Relaxed structures from a DFT study of the aqueous cleavage of the Si-Cl bond of Si(OSiH3)2(OH)-Cl (a cluster model of SiO2 with leftover Cl) by F⁻; 3 further explicit waters

They can include metastable forms and fragments. Learned potentials proposed many of the starting structures.

The reactants' complex (1 Cl, 1 F, 13 H, 6 O and 3 Si atoms, charge -1, singlet), relaxed in B3LYP-D4 in a continuum of water:
24
pbc="F F F"
O 1.527 -1.805 0.344
Si 1.627 -0.227 0.6
O 1.174 0.67 -0.684
Si 1.633 1.116 -2.217
O 0.758 0.263 1.868
Si 0.135 1.481 2.793
Cl 3.625 0.191 0.979
F -0.624 -2.737 -0.364
O -2.228 -1.251 1.066
O -1.821 0.944 -0.569
O -1.312 -1.225 -2.464
H 0.624 -2.22 0.044
H 2.05 -0.079 -2.985
H 0.464 1.763 -2.849
H 2.761 2.071 -2.122
H -0.086 2.682 1.955
H 1.091 1.795 3.881
H -1.146 1.011 3.362
H -3.128 -1.601 0.994
H -1.66 -1.88 0.543
H -0.857 1.063 -0.522
H -2.008 0.215 0.07
H -1.043 -1.832 -1.733
H -1.556 -0.406 -1.989

The products' complex (1 Cl, 1 F, 13 H, 6 O and 3 Si atoms, charge -1, singlet), relaxed in B3LYP-D4 in a continuum of water:
24
pbc="F F F"
O -1.357 1.366 -0.427
Si -1.463 -0.191 -0.841
O -0.119 -0.748 -1.526
Si 1.145 -1.801 -1.638
O -1.992 -1.081 0.385
Si -1.913 -2.09 1.683
Cl 1.339 -0.494 1.756
F -2.613 -0.308 -1.971
O -0.772 1.765 2.328
O 0.628 2.762 -1.378
O 2.688 1.58 -0.091
H -0.613 1.931 -0.809
H 0.998 -2.901 -0.662
H 1.121 -2.363 -3.012
H 2.418 -1.079 -1.438
H -1.725 -1.316 2.927
H -0.832 -3.083 1.507
H -3.216 -2.798 1.748
H -0.077 1.07 2.281
H -1.13 1.752 1.419
H 1.417 2.374 -0.912
H 0.595 3.691 -1.103
H 3.197 1.062 -0.734
H 2.277 0.901 0.505

An intermediate (1 Cl, 1 F, 13 H, 6 O and 3 Si atoms, charge -1, singlet), relaxed in B3LYP-D4 in a continuum of water:
24
pbc="F F F"
O 0.935 -1.696 2.28
Si 0.11 -0.825 1.146
O -0.393 0.694 1.472
Si -1.653 1.587 2.042
O -0.436 -1.546 -0.214
Si -1.744 -2.261 -0.911
Cl -1.921 -1.656 2.3
F 1.539 -0.274 0.374
O 1.81 2.493 -0.09
O 1.626 1.964 -2.867
O 1.824 -0.82 -2.385
H 1.898 -1.638 2.177
H -1.272 3.003 1.804
H -2.905 1.304 1.305
H -1.854 1.391 3.495
H -2.012 -3.599 -0.337
H -2.95 -1.408 -0.815
H -1.389 -2.423 -2.344
H 1.067 2.997 0.275
H 1.643 1.572 0.19
H 1.669 2.25 -1.928
H 1.677 0.986 -2.804
H 1.084 -1.337 -2.738
H 1.645 -0.757 -1.428

A reactant or product on its own (1 Cl, 7 H, 3 O and 3 Si atoms, singlet), relaxed in B3LYP-D4 in a continuum of water:
14
pbc="F F F"
O 0.997 2.209 1.105
Si 0.158 0.868 0.74
Cl -1.193 0.438 2.253
O 1.122 -0.408 0.574
Si 1.432 -2.033 0.543
O -0.663 1.2 -0.598
Si -1.777 0.829 -1.763
H 1.624 2.199 1.845
H 2.869 -2.221 0.836
H 1.109 -2.557 -0.803
H 0.603 -2.71 1.566
H -1.917 2.014 -2.637
H -3.069 0.507 -1.117
H -1.295 -0.334 -2.544
